Relaxed structures: amorphous Sc0.6Si0.4O1.46N0.16 on GaN

The learned potential PET-MAD made the insulator by melting and quenching. DFT then relaxed each cell, the stacks only partly.

A periodic stack with two interfaces, and hydrogen caps where the channel is cut (Ga120H18N129O72Sc27Si18), relaxed in r2SCAN:
384
Lattice="9.5674 5.5237 0 -9.5674 5.5237 0 0 0 47.1462" pbc="T T T"
Ga 4.748 2.834 0.038
Ga -6.394 5.494 0.01
Ga -1.644 8.342 0.004
Ga 0.105 5.573 0.051
Ga -0.007 0.056 0.184
Ga -3.2 5.492 0.28
N -3.172 1.888 0.535
N -4.784 4.507 0.522
N 0.052 1.92 0.649
N -1.554 4.62 0.575
N 1.687 4.641 0.63
N 4.783 4.654 0.631
N -6.336 7.345 0.613
N -3.226 7.372 0.609
N -0.064 7.429 0.621
N -7.99 4.636 0.727
N 7.947 4.627 0.669
N 3.049 7.462 0.776
Ga -3.189 1.852 2.526
Ga 3.185 1.841 2.572
Ga 0.013 1.865 2.582
Ga -4.809 4.565 2.563
Ga -1.569 4.589 2.594
Ga 1.627 4.606 2.556
Ga 4.777 4.623 2.573
Ga 7.964 4.609 2.607
Ga -3.196 7.384 2.619
Ga 0.002 7.381 2.583
Ga 3.171 7.372 2.631
Ga 1.595 10.118 2.628
N 0 0 3.237
N -4.784 2.762 3.237
N -1.595 2.762 3.237
N 1.595 2.762 3.237
N 4.784 2.762 3.237
N -6.378 5.524 3.237
N -3.189 5.524 3.237
N 0 5.524 3.237
N 3.189 5.524 3.237
N 6.378 5.524 3.237
N -1.595 8.286 3.237
N 1.595 8.286 3.237
Ga 0 0 5.194
Ga -4.784 2.762 5.194
Ga -1.595 2.762 5.194
Ga 1.595 2.762 5.194
Ga 4.784 2.762 5.194
Ga -6.378 5.524 5.194
Ga -3.189 5.524 5.194
Ga 0 5.524 5.194
Ga 3.189 5.524 5.194
Ga 6.378 5.524 5.194
Ga -1.595 8.286 5.194
Ga 1.595 8.286 5.194
N -3.189 1.841 5.835
N 0 1.841 5.835
N 3.189 1.841 5.835
N -7.973 4.603 5.835
N -4.784 4.603 5.835
N -1.595 4.603 5.835
N 1.595 4.603 5.835
N 4.784 4.603 5.835
N 7.973 4.603 5.835
N -3.189 7.365 5.835
N 0 7.365 5.835
N 3.189 7.365 5.835
Ga -3.189 1.841 7.792
Ga 0 1.841 7.792
Ga 3.189 1.841 7.792
Ga -7.973 4.603 7.792
Ga -4.784 4.603 7.792
Ga -1.595 4.603 7.792
Ga 1.595 4.603 7.792
Ga 4.784 4.603 7.792
Ga 7.973 4.603 7.792
Ga -3.189 7.365 7.792
Ga 0 7.365 7.792
Ga 3.189 7.365 7.792
N 0 0 8.432
N -4.784 2.762 8.432
N -1.595 2.762 8.432
N 1.595 2.762 8.432
N 4.784 2.762 8.432
N -6.378 5.524 8.432
N -3.189 5.524 8.432
N 0 5.524 8.432
N 3.189 5.524 8.432
N 6.378 5.524 8.432
N -1.595 8.286 8.432
N 1.595 8.286 8.432
Ga 0 0 10.389
Ga -4.784 2.762 10.389
Ga -1.595 2.762 10.389
Ga 1.595 2.762 10.389
Ga 4.784 2.762 10.389
Ga -6.378 5.524 10.389
Ga -3.189 5.524 10.389
Ga 0 5.524 10.389
Ga 3.189 5.524 10.389
Ga 6.378 5.524 10.389
Ga -1.595 8.286 10.389
Ga 1.595 8.286 10.389
N -3.189 1.841 11.029
N 0 1.841 11.029
N 3.189 1.841 11.029
N -7.973 4.603 11.029
N -4.784 4.603 11.029
N -1.595 4.603 11.029
N 1.595 4.603 11.029
N 4.784 4.603 11.029
N 7.973 4.603 11.029
N -3.189 7.365 11.029
N 0 7.365 11.029
N 3.189 7.365 11.029
H -3.189 1.841 12.049
H 0 1.841 12.049
H 3.189 1.841 12.049
H -7.973 4.603 12.049
H -1.595 4.603 12.049
H 4.784 4.603 12.049
H -3.189 7.365 12.049
H 0 7.365 12.049
H 3.189 7.365 12.049
H -3.189 1.841 16.009
H 0 1.841 16.009
H 3.189 1.841 16.009
H -7.973 4.603 16.009
H -1.595 4.603 16.009
H 4.784 4.603 16.009
H -3.189 7.365 16.009
H 0 7.365 16.009
H 3.189 7.365 16.009
N -3.189 1.841 17.029
N 0 1.841 17.029
N 3.189 1.841 17.029
N -7.973 4.603 17.029
N -4.784 4.603 17.029
N -1.595 4.603 17.029
N 1.595 4.603 17.029
N 4.784 4.603 17.029
N 7.973 4.603 17.029
N -3.189 7.365 17.029
N 0 7.365 17.029
N 3.189 7.365 17.029
Ga 0 0 17.669
Ga -4.784 2.762 17.669
Ga -1.595 2.762 17.669
Ga 1.595 2.762 17.669
Ga 4.784 2.762 17.669
Ga -6.378 5.524 17.669
Ga -3.189 5.524 17.669
Ga 0 5.524 17.669
Ga 3.189 5.524 17.669
Ga 6.378 5.524 17.669
Ga -1.595 8.286 17.669
Ga 1.595 8.286 17.669
N 0 0 19.626
N -4.784 2.762 19.626
N -1.595 2.762 19.626
N 1.595 2.762 19.626
N 4.784 2.762 19.626
N -6.378 5.524 19.626
N -3.189 5.524 19.626
N 0 5.524 19.626
N 3.189 5.524 19.626
N 6.378 5.524 19.626
N -1.595 8.286 19.626
N 1.595 8.286 19.626
Ga -3.189 1.841 20.266
Ga 0 1.841 20.266
Ga 3.189 1.841 20.266
Ga -7.973 4.603 20.266
Ga -4.784 4.603 20.266
Ga -1.595 4.603 20.266
Ga 1.595 4.603 20.266
Ga 4.784 4.603 20.266
Ga 7.973 4.603 20.266
Ga -3.189 7.365 20.266
Ga 0 7.365 20.266
Ga 3.189 7.365 20.266
N -3.189 1.841 22.223
N 0 1.841 22.223
N 3.189 1.841 22.223
N -7.973 4.603 22.223
N -4.784 4.603 22.223
N -1.595 4.603 22.223
N 1.595 4.603 22.223
N 4.784 4.603 22.223
N 7.973 4.603 22.223
N -3.189 7.365 22.223
N 0 7.365 22.223
N 3.189 7.365 22.223
Ga 0 0 22.863
Ga -4.784 2.762 22.863
Ga -1.595 2.762 22.863
Ga 1.595 2.762 22.863
Ga 4.784 2.762 22.863
Ga -6.378 5.524 22.863
Ga -3.189 5.524 22.863
Ga 0 5.524 22.863
Ga 3.189 5.524 22.863
Ga 6.378 5.524 22.863
Ga -1.595 8.286 22.863
Ga 1.595 8.286 22.863
N 0 0 24.82
N -4.784 2.762 24.82
N -1.595 2.762 24.82
N 1.595 2.762 24.82
N 4.784 2.762 24.82
N -6.378 5.524 24.82
N -3.189 5.524 24.82
N 0 5.524 24.82
N 3.189 5.524 24.82
N 6.378 5.524 24.82
N -1.595 8.286 24.82
N 1.595 8.286 24.82
Ga -3.179 1.841 25.447
Ga -4.789 4.611 25.445
Ga 0.001 1.826 25.49
Ga -7.979 4.606 25.495
Ga -1.594 4.595 25.464
Ga 1.583 4.598 25.466
Ga 4.779 4.599 25.462
Ga 7.968 4.606 25.491
Ga -6.377 7.36 25.467
Ga -3.184 7.369 25.451
Ga 0.005 7.352 25.477
Ga 3.2 7.361 25.463
N -3.153 1.826 27.367
N 0.022 1.762 27.449
N -4.803 4.628 27.372
N -1.615 4.558 27.4
N 1.559 4.566 27.402
N 4.742 4.573 27.423
N 7.925 4.586 27.445
N -6.366 7.332 27.418
N 3.245 7.335 27.442
N -3.159 7.369 27.387
N 0.048 7.314 27.456
N 1.589 10.085 27.486
Ga -1.555 2.713 28.046
Ga 1.596 2.721 28.035
Ga -4.702 2.805 28.02
Ga -3.196 5.525 27.981
Ga 3.142 5.472 28.02
Ga 6.321 5.53 28.035
Ga 1.652 8.232 28
Ga -4.764 8.256 28.029
Ga -1.558 8.266 28.047
Ga -6.376 5.505 28.084
Ga -0.048 5.451 28.143
Ga -0.04 10.975 28.238
O -3.142 5.631 29.816
O 5.851 5.796 29.82
O -1.49 2.613 29.92
O 1.782 2.712 29.875
N -4.46 3.025 29.865
O -0.178 5.113 29.93
O 2.698 5.491 29.881
O -1.384 8.031 29.87
O -4.686 8.097 29.879
O -6.378 5.522 29.983
O 1.944 8.091 30.1
N -0.238 10.673 30.079
Si 5.405 7.088 30.645
Sc -2.714 4.028 30.833
Si 2.466 6.706 30.909
Sc -6.266 7.393 30.885
Sc -2.999 7.436 30.86
Sc 1.16 4.267 31.024
Sc 0.109 8.917 31.018
Sc -1.089 1.045 31.138
Sc -6.154 3.961 31.146
O 3.946 7.048 31.568
O 6.503 7.277 31.862
O 1.436 6.283 32.047
O -2.946 9.152 32.072
O -4.481 4.197 32.229
O -4.671 6.852 32.3
O 0.538 1.232 32.406
O -2.397 5.598 32.42
O 2.811 3.119 32.457
N 1.674 9.64 32.629
O -0.755 7.859 32.676
O 0.159 3.987 32.785
Si -3.953 5.541 32.96
Si -8.838 5.367 33.305
Sc -0.471 5.833 33.349
Si -1.86 8.933 33.298
O -0.882 10.329 33.349
Sc 4.863 3.465 33.399
Sc 5.268 7.083 33.578
Sc 1.34 2.669 33.75
O 4.84 5.28 33.79
O 3.741 8.051 34.349
Sc 1.82 8.17 34.309
O -4.201 5.411 34.536
N -2.818 8.331 34.509
O -8.351 6.151 34.691
O -3.229 2.717 34.811
O 0.628 6.531 34.893
O 3.902 2.63 35.182
O -1.314 4.595 35.194
O 1.485 3.515 35.714
Sc -5.114 3.894 35.7
Sc -3.849 7.157 35.666
O 2.238 9.39 35.821
Si -2.218 3.396 35.858
Sc 0.281 5.18 36.339
Si 2.986 3.277 36.368
O -1.19 2.319 36.554
Sc -7.685 5.574 36.642
O 3.52 4.754 36.727
O -5.588 5.79 36.654
O -3.331 3.938 36.963
O -3.893 7.574 37.575
Si -1.328 1.248 37.806
O 6.893 5.913 37.762
O 0.086 0.382 37.912
N 2.916 2.28 37.852
O 1.475 5.909 37.895
O -1.014 5.036 38.015
Si 3.089 5.625 38.031
Si -5.207 6.761 37.978
O 4.057 6.854 38.199
O -6.891 4.52 38.53
Sc -2.729 4.282 38.938
O -4.653 5.661 39.088
O -1.755 2.22 39.151
Sc 5.751 6.648 39.214
O 3.173 4.635 39.329
Si 2.643 3.069 39.471
Sc 0.265 5.237 39.463
Si -5.644 4.426 39.636
Sc 1.021 10.347 39.638
O -4.464 3.283 39.658
O 1.018 3.364 39.77
O 0.957 8.607 40.394
N 3.536 2.2 40.557
O 6.008 5.234 40.65
O -1.556 4.444 40.687
O 0.785 0.853 40.761
O -0.326 6.539 40.916
Sc -0.498 2.338 40.961
O -6.41 4.801 40.999
O -3.004 6.63 41.487
Si 0.519 7.799 41.696
Sc -4.391 8.051 41.683
Si -1.638 5.785 41.755
Sc -7.105 6.429 41.955
Si 6.286 5.663 42.186
O 7.763 6.364 42.342
O 5.145 6.647 42.7
O 1.62 7.147 42.707
O -0.574 8.467 42.66
O 0.223 2.633 42.776
O 6.229 4.108 43.027
O -5.732 7.51 43.21
O -8.317 5.381 43.335
N -1.088 5.536 43.297
O 3.301 4.545 43.44
Sc 3.431 6.505 43.641
Sc -0.553 1.167 43.915
Sc 0.115 4.114 44.235
Sc -0.331 7.255 44.223
Si 3.351 3.169 44.272
Si 6.399 3.86 44.659
Si -8.102 4.76 44.814
O -1.103 2.734 45.205
N 1.972 2.987 45.182
O 4.911 3.224 45.218
O -2.028 8.31 45.218
O 6.729 5.292 45.292
O 1.167 8.707 45.268
O -6.647 5.167 45.38
O 0.453 5.765 45.426
O -9.391 5.565 45.502
N 4.013 6.769 45.586
Ga 4.63 8.042 46.926
Ga -1.53 2.758 47.019
Ga 1.676 2.805 46.998
Ga 3.219 5.713 47.007
Ga 6.362 5.574 47.096
Ga 1.543 8.355 47.137

A periodic stack with two interfaces, and hydrogen caps where the channel is cut (Ga120H18N129O72Sc27Si18), relaxed in r2SCAN:
384
Lattice="9.5674 5.5237 0 -9.5674 5.5237 0 0 0 45.8511" pbc="T T T"
Ga -1.534 2.813 0.012
Ga 1.639 8.295 0.006
Ga 3.216 5.518 0.063
Ga 6.4 5.606 0.094
Ga -1.547 8.343 0.132
Ga 0.003 5.541 0.238
N -3.154 1.922 0.628
N 0.068 1.862 0.563
N 3.252 1.931 0.618
N -7.862 4.624 0.584
N -3.156 7.391 0.625
N 3.262 7.383 0.606
N -4.685 4.626 0.68
N -1.582 4.64 0.715
N 1.613 4.601 0.674
N 4.812 4.626 0.65
N 8.007 4.692 0.666
N 0.051 7.398 0.71
Ga 0.016 1.84 2.538
Ga -3.187 1.861 2.589
Ga 3.194 1.856 2.563
Ga -7.957 4.61 2.55
Ga -4.772 4.606 2.597
Ga -1.607 4.604 2.632
Ga 1.602 4.585 2.613
Ga 4.786 4.597 2.604
Ga 7.984 4.626 2.6
Ga -3.195 7.361 2.586
Ga 0.01 7.375 2.642
Ga 3.202 7.373 2.58
N 0 0 3.237
N -4.784 2.762 3.237
N -1.595 2.762 3.237
N 1.595 2.762 3.237
N 4.784 2.762 3.237
N -6.378 5.524 3.237
N -3.189 5.524 3.237
N 0 5.524 3.237
N 3.189 5.524 3.237
N 6.378 5.524 3.237
N -1.595 8.286 3.237
N 1.595 8.286 3.237
Ga 0 0 5.194
Ga -4.784 2.762 5.194
Ga -1.595 2.762 5.194
Ga 1.595 2.762 5.194
Ga 4.784 2.762 5.194
Ga -6.378 5.524 5.194
Ga -3.189 5.524 5.194
Ga 0 5.524 5.194
Ga 3.189 5.524 5.194
Ga 6.378 5.524 5.194
Ga -1.595 8.286 5.194
Ga 1.595 8.286 5.194
N -3.189 1.841 5.835
N 0 1.841 5.835
N 3.189 1.841 5.835
N -7.973 4.603 5.835
N -4.784 4.603 5.835
N -1.595 4.603 5.835
N 1.595 4.603 5.835
N 4.784 4.603 5.835
N 7.973 4.603 5.835
N -3.189 7.365 5.835
N 0 7.365 5.835
N 3.189 7.365 5.835
Ga -3.189 1.841 7.792
Ga 0 1.841 7.792
Ga 3.189 1.841 7.792
Ga -7.973 4.603 7.792
Ga -4.784 4.603 7.792
Ga -1.595 4.603 7.792
Ga 1.595 4.603 7.792
Ga 4.784 4.603 7.792
Ga 7.973 4.603 7.792
Ga -3.189 7.365 7.792
Ga 0 7.365 7.792
Ga 3.189 7.365 7.792
N 0 0 8.432
N -4.784 2.762 8.432
N -1.595 2.762 8.432
N 1.595 2.762 8.432
N 4.784 2.762 8.432
N -6.378 5.524 8.432
N -3.189 5.524 8.432
N 0 5.524 8.432
N 3.189 5.524 8.432
N 6.378 5.524 8.432
N -1.595 8.286 8.432
N 1.595 8.286 8.432
Ga 0 0 10.389
Ga -4.784 2.762 10.389
Ga -1.595 2.762 10.389
Ga 1.595 2.762 10.389
Ga 4.784 2.762 10.389
Ga -6.378 5.524 10.389
Ga -3.189 5.524 10.389
Ga 0 5.524 10.389
Ga 3.189 5.524 10.389
Ga 6.378 5.524 10.389
Ga -1.595 8.286 10.389
Ga 1.595 8.286 10.389
N -3.189 1.841 11.029
N 0 1.841 11.029
N 3.189 1.841 11.029
N -7.973 4.603 11.029
N -4.784 4.603 11.029
N -1.595 4.603 11.029
N 1.595 4.603 11.029
N 4.784 4.603 11.029
N 7.973 4.603 11.029
N -3.189 7.365 11.029
N 0 7.365 11.029
N 3.189 7.365 11.029
H -3.189 1.841 12.049
H 0 1.841 12.049
H 3.189 1.841 12.049
H -7.973 4.603 12.049
H -1.595 4.603 12.049
H 4.784 4.603 12.049
H -3.189 7.365 12.049
H 0 7.365 12.049
H 3.189 7.365 12.049
H -3.189 1.841 16.009
H 0 1.841 16.009
H 3.189 1.841 16.009
H -7.973 4.603 16.009
H -1.595 4.603 16.009
H 4.784 4.603 16.009
H -3.189 7.365 16.009
H 0 7.365 16.009
H 3.189 7.365 16.009
N -3.189 1.841 17.029
N 0 1.841 17.029
N 3.189 1.841 17.029
N -7.973 4.603 17.029
N -4.784 4.603 17.029
N -1.595 4.603 17.029
N 1.595 4.603 17.029
N 4.784 4.603 17.029
N 7.973 4.603 17.029
N -3.189 7.365 17.029
N 0 7.365 17.029
N 3.189 7.365 17.029
Ga 0 0 17.669
Ga -4.784 2.762 17.669
Ga -1.595 2.762 17.669
Ga 1.595 2.762 17.669
Ga 4.784 2.762 17.669
Ga -6.378 5.524 17.669
Ga -3.189 5.524 17.669
Ga 0 5.524 17.669
Ga 3.189 5.524 17.669
Ga 6.378 5.524 17.669
Ga -1.595 8.286 17.669
Ga 1.595 8.286 17.669
N 0 0 19.626
N -4.784 2.762 19.626
N -1.595 2.762 19.626
N 1.595 2.762 19.626
N 4.784 2.762 19.626
N -6.378 5.524 19.626
N -3.189 5.524 19.626
N 0 5.524 19.626
N 3.189 5.524 19.626
N 6.378 5.524 19.626
N -1.595 8.286 19.626
N 1.595 8.286 19.626
Ga -3.189 1.841 20.266
Ga 0 1.841 20.266
Ga 3.189 1.841 20.266
Ga -7.973 4.603 20.266
Ga -4.784 4.603 20.266
Ga -1.595 4.603 20.266
Ga 1.595 4.603 20.266
Ga 4.784 4.603 20.266
Ga 7.973 4.603 20.266
Ga -3.189 7.365 20.266
Ga 0 7.365 20.266
Ga 3.189 7.365 20.266
N -3.189 1.841 22.223
N 0 1.841 22.223
N 3.189 1.841 22.223
N -7.973 4.603 22.223
N -4.784 4.603 22.223
N -1.595 4.603 22.223
N 1.595 4.603 22.223
N 4.784 4.603 22.223
N 7.973 4.603 22.223
N -3.189 7.365 22.223
N 0 7.365 22.223
N 3.189 7.365 22.223
Ga 0 0 22.863
Ga -4.784 2.762 22.863
Ga -1.595 2.762 22.863
Ga 1.595 2.762 22.863
Ga 4.784 2.762 22.863
Ga -6.378 5.524 22.863
Ga -3.189 5.524 22.863
Ga 0 5.524 22.863
Ga 3.189 5.524 22.863
Ga 6.378 5.524 22.863
Ga -1.595 8.286 22.863
Ga 1.595 8.286 22.863
N 0 0 24.82
N -4.784 2.762 24.82
N -1.595 2.762 24.82
N 1.595 2.762 24.82
N 4.784 2.762 24.82
N -6.378 5.524 24.82
N -3.189 5.524 24.82
N 0 5.524 24.82
N 3.189 5.524 24.82
N 6.378 5.524 24.82
N -1.595 8.286 24.82
N 1.595 8.286 24.82
Ga -4.801 4.598 25.438
Ga -1.588 4.593 25.448
Ga -6.384 7.354 25.434
Ga -3.192 7.371 25.439
Ga -3.178 1.846 25.472
Ga -0.001 1.839 25.45
Ga 1.585 4.595 25.491
Ga 4.775 4.603 25.451
Ga 7.965 4.599 25.456
Ga -0.002 7.366 25.491
Ga 3.158 7.366 25.488
Ga 1.594 10.11 25.52
N -6.403 7.3 27.335
N -0.023 1.806 27.367
N -4.852 4.541 27.385
N -1.626 4.553 27.379
N 4.731 4.6 27.402
N 7.902 4.586 27.411
N -3.24 7.347 27.367
N -0.072 7.339 27.42
N 3.08 7.345 27.445
N -3.188 1.843 27.454
N 1.539 4.554 27.493
N 1.558 10.077 27.519
Ga -3.243 5.486 27.895
Ga 4.733 2.732 27.978
Ga 3.123 5.498 28.036
Ga 6.321 5.514 28.017
Ga 4.709 8.231 27.954
Ga -1.657 8.267 28.046
Ga -0.061 11.009 28.013
Ga 1.592 2.668 28.05
Ga -1.555 2.755 28.092
Ga -6.399 5.49 28.084
Ga -0.089 5.506 28.081
Ga 1.453 8.24 28.332
O -3.248 5.374 29.697
O 4.337 2.715 29.75
O 9.154 5.679 29.835
N 1.66 2.125 29.895
O -1.009 2.712 29.922
O -0.329 5.498 29.916
O 5.95 5.618 29.915
O 4.669 7.991 29.853
O -1.994 8.365 29.857
O -6.038 5.66 29.963
O 3.208 5.705 29.958
N 1.116 7.986 30.122
Si 0.122 1.59 30.403
Si 4.597 6.434 30.427
Si -6.315 7.243 30.393
Sc -1.963 6.5 30.805
Sc -4.247 4.23 30.96
Sc 7.307 4.375 31.154
Sc 1.214 5.893 31.166
Si 0.46 8.293 31.619
O -3.082 2.682 31.85
O 0.025 1.646 32.032
O -6.027 7.416 32.031
Sc -1.103 3.484 32.077
O 4.626 6.452 32.054
O -0.591 7.089 32.111
O -3.585 8.751 32.061
O -0.395 9.612 32.054
O -2.641 5.122 32.181
O 1.693 7.58 32.535
O 0.385 4.707 32.55
O -5.276 4.333 32.658
O 7.192 5.828 32.849
Si 6.031 6.95 32.771
Si 4.676 2.867 32.884
Sc -0.099 0.108 33.397
Sc 2.981 8.528 33.583
O -7.822 4.696 33.679
Sc -6.316 5.942 33.708
O 3.911 3.961 33.758
Sc -3.511 4.23 33.922
O -4.571 7.19 33.964
O -1.576 3.539 34.083
Sc -0.736 5.463 34.199
O 5.657 7.615 34.206
O -2.638 5.885 35.026
O 2.249 1.68 35.09
N -0.396 0.883 35.239
N -5.124 5.048 35.247
Si -4.116 6.444 35.428
O 2.898 7.849 35.379
Sc -2.264 1.614 35.497
Sc 3.477 3.265 35.593
N 0.204 5.32 35.937
Si 1.019 1.163 36.116
Sc 1.866 6.328 36.401
N -4.509 7.66 36.505
Sc -6.406 4.022 36.586
O 3.074 4.769 36.792
O 6.076 6.091 36.825
O -2.284 2.979 36.93
O -7.982 5.312 36.857
O 0.871 2.409 37.214
Sc -0.509 3.866 37.206
O -1.605 9.799 37.351
O 1.674 8.18 37.526
Si 6.671 5.018 37.935
Sc -3.764 2.233 38.245
O -5.175 3.876 38.176
Si -4.649 7.862 38.171
Sc 0.156 9.738 38.232
O 5.462 3.948 38.462
O 3.342 2.582 38.591
O 3.868 6.857 38.701
Sc 3.352 4.703 38.811
O 1.614 5.962 38.757
Si 2.345 7.467 38.85
O 0.183 0.482 39.016
O -4.039 6.683 39.07
O 6.852 6.105 39.171
Sc 1.355 2.125 39.496
O -0.428 3.48 39.496
O -2.978 3.682 39.65
Sc -4.507 4.935 39.749
O 1.881 8.547 39.93
O -1.154 9.458 39.919
O -0.563 6.916 40.041
O 2.169 3.996 40.462
Sc 0.439 5.288 40.466
Sc 8.491 5.89 40.561
Si -1.699 3.421 40.656
Si -1.224 8.12 40.851
O 0.8 1.334 41.253
O -2.154 2.013 41.369
O 4.013 7.734 41.523
O -2.623 7.759 41.561
N -1.155 4.576 41.744
O -4.397 4.961 41.847
Sc 2.105 8.216 41.849
O -5.867 7.53 41.864
O 4.895 4.989 42.003
O 1.498 6.132 42.005
O -0.082 8.673 42.027
Sc 3.089 3.762 42.322
Sc 5.526 7.201 42.411
O -6.867 4.45 42.469
O 7.505 4.724 42.467
Sc -4.079 6.935 42.634
Sc -7.677 6.419 42.866
Si -5.364 4.525 43.118
Si 5.98 4.534 43.11
Si -0.701 9.596 43.269
Si -1.408 4.662 43.388
Si 1.461 6.115 43.6
O 1.911 2.707 43.859
O -4.778 3.147 43.898
O 5.365 3.214 43.901
N 0.28 10.806 43.871
O -2.597 5.655 43.971
O -1.563 3.212 44.078
O 2.789 5.311 44.08
O 0.034 5.414 44.113
O 5.977 5.832 44.133
N -5.522 5.892 44.099
O 1.598 7.662 44.066
O -1.397 8.506 44.211
Ga 1.66 2.795 45.699
Ga -9.492 5.537 45.712
Ga -4.735 2.843 45.815
Ga 4.864 2.81 45.801
Ga -6.222 5.61 45.811
Ga -3.138 5.561 45.799
